Relaxed structures from a DFT study of ClF3 adsorbed on bare CoSi2(111), ending in a Si-Co-Si trilayer

They can include metastable forms and reference structures, such as a clean host or a free molecule. Learned potentials proposed many of the starting structures, and made any amorphous part.

A slab (ClCo27F3Si54), relaxed in r2SCAN+rVV10 with the first 27 atoms held:
85
Lattice="11.2586 0 0 -5.6293 9.7502 0 0 0 29" pbc="T T F"
Si 0 0 5
Si 3.753 0 5
Si 7.506 0 5
Si -1.876 3.25 5
Si 1.876 3.25 5
Si 5.629 3.25 5
Si -3.753 6.5 5
Si 0 6.5 5
Si 3.753 6.5 5
Co 0 2.167 5.766
Co 3.753 2.167 5.766
Co 7.506 2.167 5.766
Co -1.876 5.417 5.766
Co 1.876 5.417 5.766
Co 5.629 5.417 5.766
Co -3.753 8.667 5.766
Co 0 8.667 5.766
Co 3.753 8.667 5.766
Si 1.876 1.083 6.532
Si 5.629 1.083 6.532
Si 9.382 1.083 6.532
Si 0 4.333 6.532
Si 3.753 4.333 6.532
Si 7.506 4.333 6.532
Si -1.876 7.583 6.532
Si 1.876 7.583 6.532
Si 5.629 7.583 6.532
Si 7.508 2.143 8.03
Si -0.011 2.158 8.036
Si -1.881 5.391 8.038
Si 1.881 5.412 8.05
Si 5.639 5.403 8.042
Si -3.73 8.669 8.031
Si 0.005 8.683 8.034
Si 3.747 8.678 8.032
Si 3.758 2.158 8.055
Co 1.872 1.076 8.84
Co 9.372 1.067 8.843
Co 0.003 4.326 8.828
Co -1.854 7.57 8.81
Co 5.648 7.596 8.816
Co 5.64 1.088 8.862
Co 3.777 4.327 8.927
Co 7.493 4.3 8.863
Co 1.869 7.604 8.859
Si -3.742 6.493 9.515
Si 3.77 6.542 9.465
Si 1.869 3.236 9.603
Si 9.386 3.231 9.619
Si 0.008 6.485 9.616
Si -1.871 9.735 9.581
Si 5.616 9.747 9.635
Si 7.508 0.007 9.684
Si 5.661 3.218 9.723
Si 1.822 1.015 11.12
Si 5.615 1.045 11.139
Si 9.401 1.073 11.119
Si 0.009 4.299 11.112
Si -1.846 7.548 11.089
Si 5.652 7.555 11.115
Si 3.823 4.219 11.247
Si 7.507 4.283 11.158
Si 1.847 7.644 11.158
Co 3.728 6.44 11.698
Co -3.725 6.473 11.764
Co -1.853 3.213 11.916
Co 1.88 3.197 11.893
Co 0.02 6.47 11.92
Co -1.898 9.705 11.854
Co 7.498 0.033 12.024
Co 5.611 9.697 11.956
Co 5.756 3.149 12.11
Si 3.683 2.062 12.528
Si -1.867 5.399 12.515
Si 1.87 5.366 12.47
Si -3.745 8.615 12.542
Si 3.77 8.561 12.473
Si 0.002 2.139 12.576
Si 5.652 5.45 12.554
Si -0.067 8.607 12.562
Si 7.77 2.76 13.3
F 7.653 1.204 13.846
F 5.548 5.662 14.142
Cl 4.809 2.638 14.251
F 7.675 3.519 14.702

A slab (ClCo27F3Si54), relaxed in r2SCAN+rVV10 with the first 27 atoms held:
85
Lattice="11.2586 0 0 -5.6293 9.7502 0 0 0 29" pbc="T T F"
Si 0 0 5
Si 3.753 0 5
Si 7.506 0 5
Si -1.876 3.25 5
Si 1.876 3.25 5
Si 5.629 3.25 5
Si -3.753 6.5 5
Si 0 6.5 5
Si 3.753 6.5 5
Co 0 2.167 5.766
Co 3.753 2.167 5.766
Co 7.506 2.167 5.766
Co -1.876 5.417 5.766
Co 1.876 5.417 5.766
Co 5.629 5.417 5.766
Co -3.753 8.667 5.766
Co 0 8.667 5.766
Co 3.753 8.667 5.766
Si 1.876 1.083 6.532
Si 5.629 1.083 6.532
Si 9.382 1.083 6.532
Si 0 4.333 6.532
Si 3.753 4.333 6.532
Si 7.506 4.333 6.532
Si -1.876 7.583 6.532
Si 1.876 7.583 6.532
Si 5.629 7.583 6.532
Si 0.025 2.153 8.037
Si 3.77 2.161 8.038
Si 7.483 2.156 8.035
Si -1.873 5.429 8.04
Si 5.624 5.406 8.037
Si -3.739 8.675 8.035
Si 0.003 8.689 8.042
Si 3.747 8.658 8.036
Si 1.902 5.405 8.05
Co 9.383 1.071 8.828
Co 1.88 7.58 8.816
Co 5.629 7.582 8.816
Co 1.898 1.072 8.855
Co 5.629 1.096 8.875
Co 0.009 4.327 8.866
Co 3.783 4.316 8.866
Co 7.491 4.327 8.867
Co -1.868 7.598 8.859
Si 9.376 3.235 9.417
Si -3.757 6.506 9.477
Si 3.763 6.496 9.547
Si -5.614 9.745 9.533
Si 1.9 3.235 9.563
Si 0.013 6.508 9.554
Si 1.877 9.744 9.585
Si 3.777 0.006 9.663
Si 5.634 3.244 9.691
Si 9.457 1.014 11.12
Si 1.905 7.595 11.089
Si 5.638 7.572 11.113
Si 1.928 1.079 11.153
Si 5.663 1.083 11.156
Si 0.057 4.347 11.204
Si 3.824 4.324 11.174
Si 7.489 4.333 11.182
Si -1.81 7.617 11.164
Co -1.852 3.226 11.633
Co -3.711 6.516 11.705
Co 1.923 3.256 11.832
Co 0.047 6.517 11.826
Co 3.768 6.505 11.811
Co -5.571 9.72 11.806
Co 1.925 9.742 11.873
Co 3.81 0.008 12.002
Co 5.649 3.261 12.051
Si 7.618 2.126 12.427
Si 0.015 2.164 12.497
Si 3.724 2.156 12.547
Si -1.85 5.398 12.47
Si 1.914 5.439 12.485
Si -3.715 8.653 12.487
Si 3.788 8.655 12.502
Si 5.656 5.508 12.568
Si 0.069 8.657 12.557
F -0.114 2.204 14.097
F -1.939 5.324 14.07
Cl 6.669 2.769 14.219
F 5.735 5.696 14.16

A slab (ClCo27F3Si54), relaxed in r2SCAN+rVV10 with the first 27 atoms held:
85
Lattice="11.2586 0 0 -5.6293 9.7502 0 0 0 29" pbc="T T F"
Si 0 0 5
Si 3.753 0 5
Si 7.506 0 5
Si -1.876 3.25 5
Si 1.876 3.25 5
Si 5.629 3.25 5
Si -3.753 6.5 5
Si 0 6.5 5
Si 3.753 6.5 5
Co 0 2.167 5.766
Co 3.753 2.167 5.766
Co 7.506 2.167 5.766
Co -1.876 5.417 5.766
Co 1.876 5.417 5.766
Co 5.629 5.417 5.766
Co -3.753 8.667 5.766
Co 0 8.667 5.766
Co 3.753 8.667 5.766
Si 1.876 1.083 6.532
Si 5.629 1.083 6.532
Si 9.382 1.083 6.532
Si 0 4.333 6.532
Si 3.753 4.333 6.532
Si 7.506 4.333 6.532
Si -1.876 7.583 6.532
Si 1.876 7.583 6.532
Si 5.629 7.583 6.532
Si 0.009 2.17 8.043
Si 3.751 2.169 8.029
Si 7.508 2.174 8.045
Si -1.866 5.404 8.048
Si 1.865 5.395 8.041
Si 5.644 5.399 8.048
Si -3.736 8.667 8.041
Si -0.008 8.66 8.033
Si 3.756 8.672 8.041
Co 1.896 1.082 8.835
Co 5.616 1.079 8.826
Co 3.756 4.328 8.816
Co -1.865 7.58 8.848
Co 1.878 7.574 8.831
Co 5.635 7.58 8.838
Co 9.385 1.096 8.881
Co -0.005 4.315 8.867
Co 7.524 4.322 8.89
Si 0.017 0.004 9.5
Si 7.492 0 9.46
Si 5.626 3.235 9.544
Si -3.733 6.5 9.533
Si 3.757 6.489 9.537
Si 1.889 3.242 9.593
Si 0.001 6.486 9.564
Si -1.862 9.739 9.624
Si -1.867 3.257 9.688
Si 1.974 1.07 11.109
Si 5.622 1.086 11.12
Si 3.758 4.316 11.089
Si 1.913 7.547 11.136
Si -1.845 7.577 11.146
Si 5.629 7.58 11.148
Si 9.421 1.104 11.202
Si 0.029 4.307 11.16
Si 7.562 4.306 11.223
Co 1.9 9.733 11.682
Co 0.055 0.005 11.753
Co 5.634 3.251 11.804
Co -3.751 6.506 11.792
Co 0.04 6.482 11.837
Co 3.773 6.478 11.807
Co 1.919 3.228 11.885
Co -1.853 3.251 12.02
Co -1.831 9.736 11.956
Si 0.107 2.118 12.481
Si 7.457 2.114 12.535
Si 1.914 5.392 12.502
Si 5.625 5.404 12.451
Si -3.734 8.674 12.47
Si 0.054 8.657 12.468
Si 3.777 8.668 12.498
Si 3.781 2.17 12.553
Si -1.867 5.476 12.572
F 7.321 1.966 14.127
F 3.73 8.74 14.1
Cl -0.975 2.692 14.222
F -1.953 5.647 14.167

A slab (ClCo27F3Si54), relaxed in r2SCAN+rVV10 with the first 27 atoms held:
85
Lattice="11.2586 0 0 -5.6293 9.7502 0 0 0 29" pbc="T T F"
Si 0 0 5
Si 3.753 0 5
Si 7.506 0 5
Si -1.876 3.25 5
Si 1.876 3.25 5
Si 5.629 3.25 5
Si -3.753 6.5 5
Si 0 6.5 5
Si 3.753 6.5 5
Co 0 2.167 5.766
Co 3.753 2.167 5.766
Co 7.506 2.167 5.766
Co -1.876 5.417 5.766
Co 1.876 5.417 5.766
Co 5.629 5.417 5.766
Co -3.753 8.667 5.766
Co 0 8.667 5.766
Co 3.753 8.667 5.766
Si 1.876 1.083 6.532
Si 5.629 1.083 6.532
Si 9.382 1.083 6.532
Si 0 4.333 6.532
Si 3.753 4.333 6.532
Si 7.506 4.333 6.532
Si -1.876 7.583 6.532
Si 1.876 7.583 6.532
Si 5.629 7.583 6.532
Si -0.041 2.143 8.012
Si 3.794 2.18 8.04
Si -1.915 5.403 8.007
Si 1.909 5.441 8.038
Si -3.784 8.636 8.011
Si 0.04 8.688 8.047
Si 7.513 2.172 8.06
Si 5.63 5.411 8.064
Si 3.76 8.669 8.063
Co 1.864 1.064 8.764
Co -0.022 4.329 8.761
Co -1.888 7.575 8.757
Co 9.388 1.087 8.861
Co 7.522 4.338 8.864
Co 5.644 7.579 8.86
Co 5.631 1.079 8.987
Co 3.739 4.32 8.995
Co 1.876 7.579 8.988
Si 1.812 3.213 9.332
Si -0.057 6.466 9.389
Si -1.928 9.712 9.39
Si 0.03 0.012 9.613
Si -1.838 3.264 9.635
Si -3.71 6.515 9.625
Si 7.577 0.035 9.7
Si 5.699 3.285 9.673
Si 3.821 6.532 9.673
Si 0.15 4.427 11.045
Si -1.722 7.669 11.024
Si 2.04 1.159 11.057
Si 5.83 7.689 11.149
Si 9.559 1.18 11.151
Si 7.713 4.44 11.156
Si 5.925 1.263 11.291
Si 4.051 4.497 11.309
Si 2.184 7.736 11.292
Co 2.124 3.387 11.495
Co 4.003 0.136 11.599
Co 0.242 6.644 11.593
Co 0.221 0.126 11.905
Co -1.639 3.369 11.946
Co -3.51 6.631 11.932
Co 7.729 0.122 12.038
Co 5.874 3.385 11.981
Co 3.998 6.63 11.979
Si 0.29 2.325 12.439
Si 0.159 8.755 12.387
Si 3.896 2.267 12.474
Si 2.026 5.482 12.475
Si -1.604 5.565 12.476
Si -3.49 8.815 12.464
Si 5.902 5.567 12.647
Si 7.767 2.316 12.679
Si 4.02 8.81 12.666
F 3.694 2.235 14.087
F 1.895 5.359 14.07
Cl 1.386 2.124 15.187
F -0.151 1.889 15.731

A slab (ClCo27F3Si54), relaxed in r2SCAN+rVV10 with the first 27 atoms held:
85
Lattice="11.2586 0 0 -5.6293 9.7502 0 0 0 29" pbc="T T F"
Si 0 0 5
Si 3.753 0 5
Si 7.506 0 5
Si -1.876 3.25 5
Si 1.876 3.25 5
Si 5.629 3.25 5
Si -3.753 6.5 5
Si 0 6.5 5
Si 3.753 6.5 5
Co 0 2.167 5.766
Co 3.753 2.167 5.766
Co 7.506 2.167 5.766
Co -1.876 5.417 5.766
Co 1.876 5.417 5.766
Co 5.629 5.417 5.766
Co -3.753 8.667 5.766
Co 0 8.667 5.766
Co 3.753 8.667 5.766
Si 1.876 1.083 6.532
Si 5.629 1.083 6.532
Si 9.382 1.083 6.532
Si 0 4.333 6.532
Si 3.753 4.333 6.532
Si 7.506 4.333 6.532
Si -1.876 7.583 6.532
Si 1.876 7.583 6.532
Si 5.629 7.583 6.532
Si 7.5 2.149 8.033
Si 3.768 2.154 8.037
Si -1.869 5.428 8.042
Si 5.618 5.432 8.032
Si -3.725 8.669 8.038
Si 0.021 8.674 8.03
Si 3.739 8.659 8.035
Si 0.002 2.168 8.051
Si 1.885 5.42 8.054
Co 1.883 1.082 8.828
Co 5.65 1.075 8.843
Co 3.766 4.324 8.839
Co 7.487 4.337 8.816
Co 5.633 7.604 8.81
Co 9.369 1.062 8.861
Co -0.003 4.351 8.923
Co -1.838 7.582 8.862
Co 1.871 7.583 8.861
Si 9.341 3.24 9.468
Si -3.75 6.506 9.514
Si 0.01 0.007 9.618
Si 3.771 0.004 9.62
Si 1.895 3.242 9.599
Si 5.642 3.23 9.636
Si 3.768 6.505 9.577
Si 0.014 6.535 9.721
Si 1.871 9.74 9.684
Si 1.904 1.093 11.113
Si 5.631 1.087 11.12
Si 3.843 4.306 11.121
Si 7.524 4.351 11.115
Si 1.92 7.577 11.135
Si 5.648 7.613 11.09
Si 9.348 1.011 11.16
Si 0.065 4.436 11.241
Si -1.831 7.598 11.157
Co -1.811 3.244 11.702
Co -3.739 6.523 11.764
Co 3.804 6.491 11.85
Co 0.018 0.019 11.924
Co 3.776 0.026 11.917
Co 1.921 3.267 11.888
Co 5.686 3.247 11.957
Co 1.853 9.714 12.025
Co 0.026 6.647 12.106
Si 0.049 2.177 12.471
Si 7.589 2.224 12.476
Si 2.001 5.397 12.52
Si 5.67 5.442 12.541
Si -3.741 8.673 12.516
Si 3.773 2.172 12.574
Si -1.916 5.409 12.555
Si 3.839 8.627 12.562
Si -0.645 8.586 13.301
F 0.763 9.257 13.847
F -2.041 5.213 14.143
Cl 0.943 6.084 14.246
F -1.254 8.121 14.702

A slab (ClCo27F3Si54), relaxed in r2SCAN+rVV10 with the first 27 atoms held:
85
Lattice="11.2586 0 0 -5.6293 9.7502 0 0 0 29" pbc="T T F"
Si 0 0 5
Si 3.753 0 5
Si 7.506 0 5
Si -1.876 3.25 5
Si 1.876 3.25 5
Si 5.629 3.25 5
Si -3.753 6.5 5
Si 0 6.5 5
Si 3.753 6.5 5
Co 0 2.167 5.766
Co 3.753 2.167 5.766
Co 7.506 2.167 5.766
Co -1.876 5.417 5.766
Co 1.876 5.417 5.766
Co 5.629 5.417 5.766
Co -3.753 8.667 5.766
Co 0 8.667 5.766
Co 3.753 8.667 5.766
Si 1.876 1.083 6.532
Si 5.629 1.083 6.532
Si 9.382 1.083 6.532
Si 0 4.333 6.532
Si 3.753 4.333 6.532
Si 7.506 4.333 6.532
Si -1.876 7.583 6.532
Si 1.876 7.583 6.532
Si 5.629 7.583 6.532
Si 0.002 2.134 8.006
Si 3.752 2.167 8.025
Si 7.513 2.168 8.022
Si -1.873 5.436 8.031
Si 1.879 5.432 8.027
Si 5.631 5.381 8.007
Si 0 8.614 8.015
Si -3.744 8.671 8.034
Si 3.747 8.671 8.031
Co 5.635 1.053 8.761
Co 0.005 4.321 8.775
Co 5.63 7.559 8.759
Co 1.847 1.095 8.947
Co 9.417 1.095 8.942
Co 3.788 4.343 8.936
Co 7.478 4.347 8.93
Co -1.832 7.58 8.998
Co 1.838 7.58 8.975
Si 3.77 0.025 9.416
Si 7.5 0.023 9.412
Si -1.857 3.281 9.392
Si 1.864 3.277 9.395
Si -3.761 6.527 9.414
Si 3.767 6.524 9.419
Si 5.645 3.127 9.564
Si 5.634 9.629 9.588
Si -0.004 6.353 9.66
Si 5.636 0.574 11.037
Si 5.629 7.086 11.022
Si 3.811 3.667 11.139
Si 0.001 3.852 11.07
Si 9.431 0.446 11.195
Si 1.837 0.453 11.202
Si 7.506 3.692 11.157
Si 1.864 6.959 11.214
Si -1.83 6.941 11.289
Co 1.882 2.623 11.523
Co 9.404 2.608 11.5
Co -1.877 9.126 11.548
Co 1.883 9.125 11.548
Co 3.777 5.847 11.575
Co 7.485 5.868 11.553
Co 5.65 2.654 11.906
Co 5.631 9.148 11.901
Co 0.014 5.931 11.997
Si 3.75 1.526 12.409
Si 7.535 1.53 12.407
Si 1.948 4.722 12.368
Si 5.641 4.873 12.365
Si -3.759 8.032 12.422
Si 3.76 8.028 12.43
Si 0.005 1.647 12.511
Si -1.933 4.722 12.489
Si 0 8.203 12.505
F 0.007 1.874 14.097
F -2.063 4.691 14.084
F -0.006 8.395 14.096
Cl 1.024 5.32 14.182

A slab (ClCo27F3Si54), relaxed in r2SCAN+rVV10 with the first 27 atoms held:
85
Lattice="11.2586 0 0 -5.6293 9.7502 0 0 0 29" pbc="T T F"
Si 0 0 5
Si 3.753 0 5
Si 7.506 0 5
Si -1.876 3.25 5
Si 1.876 3.25 5
Si 5.629 3.25 5
Si -3.753 6.5 5
Si 0 6.5 5
Si 3.753 6.5 5
Co 0 2.167 5.766
Co 3.753 2.167 5.766
Co 7.506 2.167 5.766
Co -1.876 5.417 5.766
Co 1.876 5.417 5.766
Co 5.629 5.417 5.766
Co -3.753 8.667 5.766
Co 0 8.667 5.766
Co 3.753 8.667 5.766
Si 1.876 1.083 6.532
Si 5.629 1.083 6.532
Si 9.382 1.083 6.532
Si 0 4.333 6.532
Si 3.753 4.333 6.532
Si 7.506 4.333 6.532
Si -1.876 7.583 6.532
Si 1.876 7.583 6.532
Si 5.629 7.583 6.532
Si -0.009 2.158 8.04
Si 3.776 2.152 8.037
Si 7.504 2.151 8.035
Si -1.869 5.427 8.037
Si 1.874 5.441 8.036
Si 5.633 5.426 8.036
Si 0.013 8.655 8.037
Si 3.734 8.652 8.042
Si -3.73 8.651 8.05
Co 3.763 4.339 8.828
Co 7.506 4.335 8.816
Co 5.634 7.582 8.816
Co 1.886 1.078 8.864
Co 5.649 1.071 8.855
Co 9.373 1.068 8.858
Co -0.002 4.349 8.87
Co -1.847 7.566 8.866
Co 1.864 7.577 8.875
Si 1.887 3.261 9.422
Si 5.64 3.24 9.534
Si 9.374 3.25 9.476
Si -3.745 6.494 9.547
Si 3.758 6.503 9.584
Si -1.852 9.738 9.563
Si 5.628 9.736 9.55
Si 0.007 6.5 9.691
Si 1.882 9.727 9.662
Si 3.847 4.305 11.12
Si 7.518 4.335 11.113
Si 5.631 7.556 11.089
Si 1.891 1.032 11.202
Si 5.657 1.044 11.152
Si 9.383 1.012 11.163
Si -0.009 4.351 11.185
Si -1.835 7.53 11.173
Si 1.891 7.557 11.156
Co 1.908 3.244 11.639
Co 9.387 3.21 11.704
Co 5.683 3.219 11.807
Co 7.507 6.488 11.81
Co -1.861 9.711 11.833
Co 5.636 9.704 11.822
Co 3.783 6.465 11.872
Co 1.895 9.7 12.001
Co -0.001 6.481 12.051
Si 1.966 5.344 12.429
Si 7.535 2.143 12.488
Si 0.024 2.155 12.47
Si 3.763 2.158 12.498
Si 5.655 5.396 12.502
Si -3.756 8.627 12.482
Si -0.008 8.701 12.547
Si -1.945 5.352 12.568
Si 3.793 8.615 12.555
F 0.045 2.26 14.071
F 3.672 2.251 14.099
F -2.072 5.194 14.16
Cl 0.934 5.847 14.221

A slab (ClCo27F3Si54), relaxed in r2SCAN+rVV10 with the first 27 atoms held:
85
Lattice="11.2586 0 0 -5.6293 9.7502 0 0 0 29" pbc="T T F"
Si 0 0 5
Si 3.753 0 5
Si 7.506 0 5
Si -1.876 3.25 5
Si 1.876 3.25 5
Si 5.629 3.25 5
Si -3.753 6.5 5
Si 0 6.5 5
Si 3.753 6.5 5
Co 0 2.167 5.766
Co 3.753 2.167 5.766
Co 7.506 2.167 5.766
Co -1.876 5.417 5.766
Co 1.876 5.417 5.766
Co 5.629 5.417 5.766
Co -3.753 8.667 5.766
Co 0 8.667 5.766
Co 3.753 8.667 5.766
Si 1.876 1.083 6.532
Si 5.629 1.083 6.532
Si 9.382 1.083 6.532
Si 0 4.333 6.532
Si 3.753 4.333 6.532
Si 7.506 4.333 6.532
Si -1.876 7.583 6.532
Si 1.876 7.583 6.532
Si 5.629 7.583 6.532
Si -0.03 2.138 8.008
Si 3.793 2.187 8.047
Si -1.915 5.389 8.012
Si 1.917 5.43 8.039
Si -3.792 8.653 8.01
Si 0.034 8.692 8.039
Si 7.515 2.167 8.061
Si 5.637 5.419 8.062
Si 3.75 8.669 8.064
Co 1.866 1.074 8.757
Co -0.012 4.313 8.762
Co -1.897 7.577 8.763
Co 9.398 1.088 8.864
Co 7.516 4.33 8.861
Co 5.638 7.591 8.859
Co 5.631 1.078 8.989
Co 3.754 4.328 8.988
Co 1.862 7.572 8.996
Si -0.062 6.46 9.332
Si 1.823 3.212 9.389
Si -1.933 9.718 9.389
Si 0.04 0.02 9.624
Si -1.84 3.268 9.635
Si -3.721 6.51 9.612
Si 7.578 0.035 9.678
Si 5.701 3.284 9.7
Si 3.821 6.535 9.671
Si 2.034 1.165 11.023
Si 0.164 4.406 11.047
Si -1.72 7.678 11.055
Si 5.829 7.696 11.149
Si 9.584 1.199 11.155
Si 7.685 4.429 11.151
Si 5.941 1.24 11.293
Si 4.047 4.514 11.292
Si 2.175 7.75 11.309
Co 0.251 6.637 11.494
Co 4.003 0.141 11.596
Co 2.129 3.379 11.593
Co 0.241 0.136 11.932
Co -1.649 3.388 11.946
Co -3.525 6.621 11.905
Co 7.751 0.134 11.986
Co 5.854 3.373 12.038
Co 3.996 6.639 11.977
Si 3.914 2.254 12.387
Si -1.588 5.583 12.44
Si 0.269 2.322 12.476
Si 2.015 5.508 12.474
Si 0.162 8.733 12.474
Si -3.486 8.815 12.464
Si 4.025 8.822 12.648
Si 7.771 2.311 12.681
Si 5.893 5.57 12.664
F 1.848 5.451 14.07
F 0.025 8.565 14.086
Cl -1.179 6.59 15.179
F -2.113 5.352 15.734

A slab (ClCo27F3Si54), relaxed in r2SCAN+rVV10 with the first 27 atoms held:
85
Lattice="11.2586 0 0 -5.6293 9.7502 0 0 0 29" pbc="T T F"
Si 0 0 5
Si 3.753 0 5
Si 7.506 0 5
Si -1.876 3.25 5
Si 1.876 3.25 5
Si 5.629 3.25 5
Si -3.753 6.5 5
Si 0 6.5 5
Si 3.753 6.5 5
Co 0 2.167 5.766
Co 3.753 2.167 5.766
Co 7.506 2.167 5.766
Co -1.876 5.417 5.766
Co 1.876 5.417 5.766
Co 5.629 5.417 5.766
Co -3.753 8.667 5.766
Co 0 8.667 5.766
Co 3.753 8.667 5.766
Si 1.876 1.083 6.532
Si 5.629 1.083 6.532
Si 9.382 1.083 6.532
Si 0 4.333 6.532
Si 3.753 4.333 6.532
Si 7.506 4.333 6.532
Si -1.876 7.583 6.532
Si 1.876 7.583 6.532
Si 5.629 7.583 6.532
Si 0.029 2.147 8.037
Si 7.496 2.148 8.041
Si 3.742 2.168 8.042
Si -1.867 5.435 8.041
Si 1.89 5.421 8.035
Si 5.613 5.431 8.047
Si -3.761 8.671 8.039
Si 0.005 8.663 8.044
Si 3.756 8.652 8.033
Co 9.395 1.063 8.838
Co 0.02 4.33 8.838
Co 3.746 4.34 8.841
Co 1.89 7.574 8.827
Co 5.62 7.592 8.847
Co 1.887 1.073 8.856
Co 5.622 1.077 8.861
Co 7.506 4.334 8.858
Co -1.876 7.593 8.859
Si -1.861 3.239 9.411
Si 1.889 3.238 9.626
Si 5.616 3.25 9.553
Si -3.76 6.514 9.563
Si 0.01 6.502 9.561
Si 3.756 6.5 9.64
Si -5.615 9.746 9.647
Si 1.881 9.738 9.558
Si 3.748 0.001 9.659
Si 9.385 1.031 11.147
Si 1.885 1.074 11.14
Si 3.727 4.349 11.126
Si 1.896 7.566 11.107
Si 5.602 7.607 11.133
Si 5.616 1.072 11.176
Si 0.048 4.352 11.152
Si 7.476 4.353 11.203
Si -1.877 7.599 11.17
Co -1.868 3.245 11.621
Co 5.606 3.254 11.818
Co 0.01 6.506 11.831
Co 7.489 6.522 11.831
Co 1.873 9.726 11.824
Co 1.878 3.249 11.929
Co 11.251 0.008 11.967
Co 3.74 6.507 11.953
Co -1.88 9.749 11.982
Si -0.018 2.184 12.479
Si 7.528 2.168 12.497
Si -1.876 5.397 12.5
Si 5.61 5.428 12.512
Si 0.014 8.653 12.536
Si 3.741 2.181 12.561
Si 1.867 5.423 12.578
Si -3.773 8.67 12.576
Si 3.738 8.669 12.585
F 7.618 2.258 14.098
F -1.926 5.249 14.118
Cl -0.5 3.48 15.262
F 0.532 2.339 15.849

A slab (ClCo27F3Si54), relaxed in r2SCAN+rVV10 with the first 27 atoms held:
85
Lattice="11.2586 0 0 -5.6293 9.7502 0 0 0 29" pbc="T T F"
Si 0 0 5
Si 3.753 0 5
Si 7.506 0 5
Si -1.876 3.25 5
Si 1.876 3.25 5
Si 5.629 3.25 5
Si -3.753 6.5 5
Si 0 6.5 5
Si 3.753 6.5 5
Co 0 2.167 5.766
Co 3.753 2.167 5.766
Co 7.506 2.167 5.766
Co -1.876 5.417 5.766
Co 1.876 5.417 5.766
Co 5.629 5.417 5.766
Co -3.753 8.667 5.766
Co 0 8.667 5.766
Co 3.753 8.667 5.766
Si 1.876 1.083 6.532
Si 5.629 1.083 6.532
Si 9.382 1.083 6.532
Si 0 4.333 6.532
Si 3.753 4.333 6.532
Si 7.506 4.333 6.532
Si -1.876 7.583 6.532
Si 1.876 7.583 6.532
Si 5.629 7.583 6.532
Si 0.001 2.168 8.003
Si 3.755 2.165 8.006
Si 7.509 2.17 7.999
Si -1.876 5.415 8
Si 1.878 5.414 8.002
Si 5.633 5.416 7.998
Si -3.751 8.673 8.008
Si 0.002 8.675 8.005
Si 3.755 8.676 8.003
Co 1.876 1.088 8.907
Co 5.633 1.088 8.907
Co 9.382 1.09 8.899
Co 0.001 4.344 8.894
Co 3.756 4.342 8.893
Co 7.504 4.346 8.883
Co -1.874 7.594 8.896
Co 1.878 7.593 8.894
Co 5.627 7.593 8.897
Si 1.874 3.239 9.387
Si 5.641 3.243 9.38
Si 9.376 3.242 9.376
Si -0.004 6.487 9.373
Si 3.758 6.487 9.373
Si 7.508 6.485 9.371
Si -1.876 9.741 9.403
Si 1.885 9.746 9.394
Si 5.625 9.745 9.396
Si 1.88 6.689 11.026
Si 1.858 0.208 11.089
Si 5.656 0.204 11.085
Si 9.385 0.216 11.109
Si -0.02 3.438 11.094
Si 3.78 3.459 11.064
Si 7.509 3.455 11.119
Si -1.873 6.675 11.06
Si 5.631 6.672 11.054
Co 5.628 2.339 11.444
Co 9.378 2.348 11.413
Co 7.507 5.605 11.437
Co 1.888 2.356 11.469
Co 0.011 5.593 11.465
Co 3.746 5.599 11.473
Co -1.875 8.838 11.503
Co 1.882 8.825 11.482
Co 5.629 8.823 11.481
Si 3.761 1.292 12.24
Si 1.874 4.524 12.239
Si -3.757 7.756 12.231
Si 0.005 7.768 12.233
Si 3.756 7.773 12.236
Si -0.019 1.28 12.39
Si 7.521 1.283 12.395
Si -1.884 4.49 12.389
Si 5.643 4.509 12.4
F 0.001 1.31 13.988
F 7.5 1.299 13.992
F -1.874 4.557 13.985
Cl 5.643 4.552 14.464

A slab (ClCo27F3Si54), relaxed in rev-vdW-DF2 with the first 27 atoms held:
85
Lattice="11.3464 0 0 -5.6732 9.8263 0 0 0 29.2262" pbc="T T F"
Si 0 0 5.039
Si 3.782 0 5.039
Si 7.564 0 5.039
Si -1.891 3.275 5.039
Si 1.891 3.275 5.039
Si 5.673 3.275 5.039
Si -3.782 6.551 5.039
Si 0 6.551 5.039
Si 3.782 6.551 5.039
Co 0 2.184 5.811
Co 3.782 2.184 5.811
Co 7.565 2.184 5.811
Co -1.891 5.459 5.811
Co 1.891 5.459 5.811
Co 5.673 5.459 5.811
Co -3.782 8.735 5.811
Co 0 8.735 5.811
Co 3.782 8.735 5.811
Si 1.891 1.091 6.583
Si 5.673 1.091 6.583
Si 9.455 1.091 6.583
Si 0 4.367 6.583
Si 3.782 4.367 6.583
Si 7.564 4.367 6.583
Si -1.891 7.642 6.583
Si 1.891 7.642 6.583
Si 5.673 7.642 6.583
Si 0.002 2.179 8.069
Si 3.785 2.174 8.072
Si 7.567 2.182 8.066
Si -1.889 5.451 8.066
Si 1.894 5.451 8.068
Si 5.676 5.454 8.063
Si -3.78 8.735 8.074
Si 0.003 8.738 8.072
Si 3.785 8.74 8.07
Co 1.892 1.091 8.974
Co 5.677 1.093 8.976
Co 9.456 1.096 8.971
Co 0.003 4.374 8.959
Co 3.785 4.371 8.955
Co 7.563 4.378 8.953
Co -1.887 7.65 8.956
Co 1.895 7.649 8.956
Co 5.67 7.65 8.961
Si 7.568 6.536 9.45
Si 1.891 3.262 9.467
Si 5.684 3.266 9.461
Si 9.452 3.267 9.452
Si -0.001 6.537 9.455
Si 3.786 6.534 9.457
Si -1.889 9.812 9.491
Si 1.899 9.817 9.481
Si 5.67 9.818 9.482
Si -1.886 6.766 11.148
Si 1.895 6.774 11.119
Si 5.677 6.759 11.145
Si 1.878 0.239 11.182
Si 5.697 0.233 11.179
Si 9.46 0.242 11.203
Si -0.015 3.498 11.183
Si 3.807 3.517 11.155
Si 7.569 3.511 11.21
Co 9.454 2.394 11.52
Co 7.569 5.68 11.547
Co 1.902 2.406 11.583
Co 5.674 2.388 11.557
Co 0.01 5.669 11.58
Co 3.777 5.675 11.591
Co -1.888 8.941 11.629
Co 1.897 8.925 11.606
Co 5.675 8.924 11.6
Si 3.791 1.337 12.39
Si 1.889 4.593 12.383
Si -3.785 7.846 12.379
Si 0.005 7.86 12.383
Si 3.786 7.864 12.384
Si -0.015 1.319 12.508
Si 7.579 1.321 12.513
Si -1.896 4.558 12.501
Si 5.686 4.576 12.512
F 7.562 1.345 14.128
F 0.004 1.353 14.123
F -1.886 4.617 14.116
Cl 5.68 4.628 14.592
